Relaxed surfaces of Ga8FeSi7O28 (P1)

Miller indices refer to the conventional cell with roughly a = 6.5 Å, b = 10.5 Å, c = 8.0 Å, alpha = 109.4°, beta = 99.0°, gamma = 104.3°. A slab's termination, or an adsorbate's site, needn't be the most stable one. Unless it was free, the lattice is the bulk crystal's, which may come from another functional.

A (10-1) slab (2 Fe, 16 Ga, 56 O and 14 Si atoms, net moment 8 μB), relaxed in r2SCAN with the first 38 atoms held:
88
Lattice="9.5707 0 0 4.7585 9.5078 0 0 0 24.9818" pbc="T T F"
O 0.616 0.094 10.6
O 5.468 0.135 10.602
Ga 5.6 7.806 10.586
Ga 10.534 7.852 10.574
Si 3.243 5.724 10.697
O 8.2 1.943 10.787
O 3.504 2.023 10.8
Fe 8 5.741 10.842
O 4.276 6.744 11.475
O 9.164 6.932 11.473
Si 4.509 0.975 11.568
Si 9.298 0.997 11.569
Ga 6.833 2.95 11.628
O 6.779 4.776 11.569
Ga 2.123 3.041 11.663
O 11.888 4.843 11.657
O 3.546 0.038 12.445
O 10.303 1.98 12.441
O 8.419 0.065 12.536
O 5.503 1.916 12.495
O 6.411 7.587 12.46
O 11.27 7.657 12.493
O 9.477 4.816 13.228
Ga 5.037 6.525 13.291
Ga 9.862 6.608 13.293
O 4.741 4.743 13.384
Si 7.389 8.582 13.352
Si 12.247 8.604 13.422
O 2.842 2.826 13.517
O 7.629 2.844 13.45
O 8.429 7.593 14.139
Si 8.663 3.867 14.229
O 13.289 7.583 14.175
Ga 1.465 1.769 14.326
Si 3.902 3.784 14.346
O 6.452 9.473 14.297
Ga 6.313 1.774 14.361
O 11.327 9.491 14.384
O 4.846 8.154 6.55
O 12.082 7.389 7.146
O 7.489 7.217 7.283
Ga 5.732 6.736 7.358
O 5.644 4.935 7.655
Si 13.295 8.305 7.723
O 10.586 4.771 7.884
O 4.012 2.792 8.02
O 8.829 2.837 8.08
Ga 10.926 6.485 8.08
O 7.869 0.13 8.363
Si 8.009 7.975 8.574
O 2.918 0.018 8.737
Si 5.008 3.88 8.687
O 9.59 7.594 8.837
Ga 7.617 1.818 8.914
Si 9.856 3.753 8.88
O 4.68 7.499 8.893
Ga 2.888 1.797 8.997
O 6.187 2.949 9.515
O 1.418 2.821 9.686
O 4.142 4.732 9.798
O 11.775 6.695 9.853
O 7.186 7.151 9.852
O 9.067 4.592 10.072
O 9.499 2.678 15.102
O 4.975 2.795 15.102
O 7.742 4.774 15.185
O 5.818 6.717 15.275
O 3.155 4.702 15.424
O 10.459 6.693 15.357
Ga 4.455 7.911 15.882
Ga 9.034 7.738 15.989
O 9.168 0.208 16.059
O 2.351 2.017 16.081
O 7.14 2.028 16.136
Si 6.883 5.767 16.18
Si 8.713 1.696 16.387
Fe 11.743 5.755 16.465
O 8.804 9.425 16.542
Ga 5.732 3.096 16.879
O 7.878 6.742 16.948
O 12.804 7.055 16.92
Si 3.379 1.218 17.206
O 6.048 4.81 17.163
O 11.005 4.57 17.509
O 9.203 2.353 17.731
Ga 1.408 2.736 17.697
O 4.564 2.171 17.782
O 2.292 1.299 18.425

A (10-1) slab (2 Fe, 16 Ga, 56 O and 14 Si atoms, net moment 8 μB), relaxed in r2SCAN with the first 38 atoms held:
88
Lattice="9.5707 0 0 4.7585 9.5078 0 0 0 25.202" pbc="T T F"
O 5.896 4.782 10.519
Ga 11.027 6.49 10.583
Ga 6.281 6.573 10.584
Si 13.378 8.547 10.644
O 4.048 2.809 10.742
O 10.731 4.708 10.675
Si 8.666 8.57 10.714
O 8.832 2.791 10.809
O 4.848 7.558 11.431
Si 5.082 3.832 11.521
O 9.708 7.548 11.467
Ga 7.455 1.734 11.618
Si 9.892 3.75 11.638
O 12.441 9.438 11.589
Ga 2.732 1.74 11.653
O 7.746 9.456 11.676
O 6.112 2.858 12.379
O 6.959 6.788 12.445
O 10.94 2.771 12.454
O 4.151 4.746 12.465
O 11.841 6.703 12.452
O 9.061 4.553 12.757
Ga 10.534 7.852 13.242
O 0.616 0.094 13.267
O 5.468 0.135 13.27
Ga 5.6 7.806 13.253
Si 3.243 5.724 13.364
O 8.2 1.943 13.454
O 3.504 2.023 13.468
Fe 8 5.741 13.51
O 4.276 6.744 14.142
O 9.164 6.932 14.14
Si 4.509 0.975 14.235
Si 9.298 0.997 14.236
O 6.779 4.776 14.236
Ga 6.833 2.95 14.295
Ga 2.123 3.041 14.33
O 11.888 4.843 14.324
O 10.145 5.174 6.641
O 12.779 7.058 6.935
O 8.161 6.906 7.093
O 1.714 0.011 7.739
O 6.427 0.039 7.741
Si 9.135 5.815 7.782
Ga 11.533 7.824 7.933
O 4.634 1.991 8.039
O 9.458 1.993 8.038
Fe 4.125 5.932 7.978
Ga 6.939 7.821 8.019
O 3.139 4.54 8.457
O 8.281 4.719 8.613
Si 0.864 0.936 8.748
O 5.607 6.749 8.728
O 10.248 6.659 8.718
Si 5.655 0.999 8.772
Ga 3.348 2.854 8.953
Ga 8.273 2.959 8.982
O 6.792 1.902 9.626
O 1.963 1.788 9.693
O 14.286 9.485 9.709
O 4.834 0.027 9.804
O 12.398 7.524 9.762
O 7.677 7.613 9.833
O 5.56 1.896 15.111
O 10.092 2.253 15.057
O 8.344 9.5 15.114
O 8.438 0.063 15.216
O 11.243 7.682 15.322
O 6.343 7.71 15.397
Ga 9.769 6.603 15.916
O 3.015 2.752 16.031
Ga 4.886 6.607 16.004
O 7.726 2.855 16.067
O 9.615 4.77 16.057
Si 7.527 8.618 16.233
Si 12.328 8.601 16.224
Si 9.299 3.228 16.338
O 4.596 4.924 16.549
Ga 6.384 1.749 16.884
O 8.553 7.532 16.87
O 13.335 7.621 16.972
O 6.763 0.06 17.22
Si 3.983 3.576 17.196
O 2.136 0.159 17.284
Ga 2.02 1.959 17.577
O 9.84 2.496 17.626
O 5.228 2.701 17.765
O 2.882 3.387 18.383

A (11-1) slab (3 Fe, 24 Ga, 84 O and 21 Si atoms, net moment 12 μB), relaxed in r2SCAN with the first 52 atoms held:
132
Lattice="9.5707 0 0 1.1775 10.8921 0 0 0 28.5148" pbc="T T F"
Ga 8.009 10.319 11.72
Ga 3.372 10.364 11.733
O 5.251 4.54 11.812
O 10.037 4.589 11.762
Ga 3.874 3.222 11.994
Ga 8.722 3.21 12.027
O 6.685 8.956 11.969
O 2.002 9.121 12.06
O 2.315 6.415 12.542
O 1.887 1.016 12.641
O 6.606 0.982 12.618
O 7.15 6.274 12.642
Si 1.501 5.095 12.945
Si 6.311 4.965 13.006
O 7.359 3.712 13.232
O 2.531 3.824 13.211
O 8.82 9.203 13.242
O 4.108 9.248 13.305
Ga 7.446 7.869 13.441
Ga 2.7 7.941 13.483
O 4.619 2.497 13.694
O 9.493 2.56 13.745
Si 0.928 1.27 13.895
Si 5.717 1.289 13.907
O 9.536 0.022 14.196
O 10.141 5.424 14.217
O 4.838 0 14.288
O 5.48 5.112 14.375
Si 9.797 9.628 14.509
Si 5.085 9.613 14.581
O 1.267 8.379 14.705
O 6.127 8.353 14.732
Ga 3.252 2.958 14.922
Ga 8.113 3.02 14.998
O 1.922 1.631 15.166
O 6.722 1.713 15.151
O 8.26 7.132 15.171
O 3.378 7.209 15.208
Si 9.233 5.831 15.482
Fe 4.419 5.773 15.617
O 3.198 4.576 15.772
O 8.86 9.937 15.771
O 8.307 4.59 15.882
O 4.165 9.91 15.855
Ga 2.019 7.696 16.412
Ga 6.953 7.741 16.425
O 8.832 1.918 16.504
O 4.048 1.966 16.455
Ga 2.732 0.587 16.719
Ga 7.455 0.599 16.686
O 0.695 6.333 16.661
O 5.583 6.499 16.753
O 1.888 7.411 6.708
O 6.536 7.533 6.961
O 6.778 4.553 7.464
Ga 5.693 6.076 7.596
O 3.723 9.283 7.699
O 8.269 9.5 7.732
O 3.006 4.129 7.759
Si 2.982 7.877 7.849
Ga 10.273 6.864 7.933
O 3.976 6.596 8.11
Si 7.478 8.158 8.103
O 4.057 1.011 8.461
O 8.889 1.072 8.531
O 8.583 6.971 8.5
Ga 4.054 10.614 8.847
Ga 8.786 10.751 8.926
Si 6.714 4.161 9.037
O 0.937 5.298 8.99
Si 2.085 4.124 9.124
O 1.885 7.915 9.134
O 1.326 2.728 9.278
O 5.909 2.803 9.286
O 6.533 8.337 9.429
O 5.859 5.514 9.459
Si 0.358 1.465 9.703
Si 5.019 1.502 9.666
O 1.424 0.217 9.936
O 6.113 0.327 9.984
O 7.999 4.224 10.087
Ga 9.153 5.647 10.334
O 3.066 4.48 10.412
Ga 4.419 5.748 10.536
O 4.707 9.869 10.516
O 9.337 9.907 10.5
Fe 0.933 8.452 10.726
Si 5.668 8.553 10.756
O 4.11 1.795 10.968
O 9.128 1.772 11.064
O 9.318 7.175 11.198
O 4.645 7.39 11.172
O 1.185 3.628 17.069
O 5.856 3.842 17.224
O 1.611 9.153 17.415
O 6.522 9.126 17.51
Si 0.351 2.39 17.627
Si 5.119 2.485 17.574
O 1.362 1.109 17.836
O 6.137 1.234 17.837
Ga 1.623 5.156 17.91
O 2.88 6.584 17.963
O 7.726 6.584 18.013
Ga 6.284 5.356 18.235
O 4.539 10.672 18.443
O 9.268 10.758 18.469
Si 10.361 9.532 18.741
Si 5.62 9.453 18.806
O 4.456 2.611 19.072
O 9.261 2.586 19.058
O 9.91 5.712 19.243
Si 8.741 6.863 19.263
O 4.626 8.238 19.32
O 9.431 8.303 19.253
O 4.884 5.618 19.386
Si 3.799 6.812 19.377
Ga 1.892 0.295 19.501
Ga 6.663 0.492 19.565
O 2.346 4.125 19.554
O 7.138 4.486 19.872
O 1.78 10.035 19.918
O 6.605 10.112 19.934
Si 3.243 2.935 20.199
Ga 5.798 3.424 20.539
Fe 8.633 3.431 20.514
O 2.411 1.629 20.568
O 2.741 6.666 20.619
O 6.971 1.964 20.655
O 7.934 6.798 20.696
Ga 1.485 5.347 20.753
O 4.22 3.444 21.395
O 9.848 4.291 21.577

A (-111) slab (3 Fe, 24 Ga, 84 O and 21 Si atoms, net moment 12 μB), relaxed in r2SCAN with the first 52 atoms held:
132
Lattice="9.5707 0 0 -1.2313 10.9523 0 0 0 28.3507" pbc="T T F"
Ga 3.86 3.104 11.697
Ga 8.684 3.177 11.657
O 1.095 8.911 11.736
O 5.791 8.835 11.764
O 2.54 4.459 11.948
O 7.252 4.45 11.912
Ga 4.424 10.125 12.002
Ga -0.286 10.222 11.989
O 8.299 1.584 12.48
O 7.778 7.132 12.508
O 3.059 7.169 12.491
O 3.564 1.597 12.652
Si 2.1 8.375 12.92
Si 6.889 8.394 12.909
O 4.674 4.206 13.221
O -0.208 4.277 13.174
O 7.895 9.679 13.187
Ga 3.367 5.595 13.345
O 3.095 9.65 13.265
Ga 8.004 5.561 13.378
O 5.22 10.927 13.642
O 0.434 10.944 13.71
Si 7.486 1.248 13.819
Si 2.725 1.234 13.961
O 1.138 7.989 14.144
O 6.555 2.508 14.192
O 6.01 8.057 14.21
O 1.894 2.483 14.542
Si 5.647 3.801 14.496
Fe 0.832 3.888 14.615
O 1.997 5.235 14.579
O 6.679 5.071 14.674
Ga -0.944 10.42 14.933
O 8.515 0.821 15.045
Ga 3.905 10.442 14.961
O 8.815 6.289 15.118
O 4.103 6.367 15.112
O 3.773 0.782 15.152
Si 0.221 7.594 15.407
Si 5.079 7.648 15.457
O 9.183 3.403 15.721
O 4.721 3.505 15.765
O -0.715 8.834 15.793
O 4.16 8.893 15.86
Ga 2.695 5.845 16.324
O 1.033 0.551 16.43
O 5.907 0.627 16.403
Ga 7.441 5.772 16.364
O 1.262 7.119 16.578
O 6.121 7.128 16.614
Ga 9.237 1.841 16.669
Ga 4.527 1.938 16.655
O 7.299 5.99 6.951
O 1.899 6.397 7.123
O 8.93 3.995 7.729
O 3.746 4.294 7.699
Ga 0.573 7.542 7.739
O -0.848 8.804 7.73
O 3.356 9.354 7.714
Ga 5.957 6.698 7.857
Si 2.988 5.683 8.103
Si 8.161 5.305 8.178
O 5.721 1.805 8.376
O 4.27 6.728 8.43
O 1.207 1.55 8.492
Ga 4.437 3.001 8.792
Ga -0.073 2.731 8.882
O -0.43 6.412 8.87
Si 7.7 9.224 8.932
O 6.923 10.635 8.93
O 6.427 8.083 8.995
Si 2.641 9.402 9.122
O 1.483 8.208 9.217
O 6.898 5.148 9.267
O 1.874 10.79 9.401
Fe 6.877 0.963 9.455
O 2.302 5.421 9.544
Si 2.129 1.074 9.735
O 8.039 2.379 9.936
O 3.138 2.362 10.011
Ga 5.041 7.798 10.32
O 3.668 9.026 10.387
O 8.483 9.01 10.394
O 0.497 3.724 10.489
O 5.166 3.679 10.476
Ga 0.21 7.673 10.528
Si 6.206 4.908 10.739
Si 1.473 4.993 10.841
O 5.904 0.58 10.88
O 1.207 0.754 11.016
O 5.357 6.206 11.11
O 0.586 6.183 11.439
O 1.784 9.83 16.971
O 2.14 4.295 17.12
O 6.545 9.756 17.231
Si 2.146 0.088 17.541
O 7.09 4.406 17.481
Si 6.915 0.093 17.592
O 3.141 1.383 17.811
O 7.963 1.309 17.892
O 3.386 6.886 17.885
Ga 2.19 8.308 17.85
O 8.231 6.94 17.962
Ga 6.817 8.154 18.051
O 0.398 2.697 18.333
O 5.206 2.733 18.354
Si 1.418 3.985 18.522
Si 6.284 3.951 18.813
O 0.109 10.728 18.882
O 0.465 5.216 18.986
O 4.949 10.851 19.022
O 0.829 7.862 19.125
Si -0.252 6.636 19.159
Ga 3.712 2.347 19.415
O 5.604 7.898 19.441
O 5.317 5.056 19.491
O 2.778 9.545 19.53
Ga 8.643 2.089 19.559
Fe 4.181 6.537 19.619
O 2.473 3.605 19.689
O 7.333 3.268 19.871
O 7.71 9.348 19.993
Si 3.758 10.678 20.163
Si -0.627 10.429 20.297
Ga 6.004 9.286 20.531
O 4.232 1.072 20.56
O 8.632 6.672 20.642
O 9.39 0.862 20.68
Ga 1.707 8.489 20.698
O 2.961 7.171 20.861
O 0.443 9.703 21.283
O 4.67 10.075 21.392
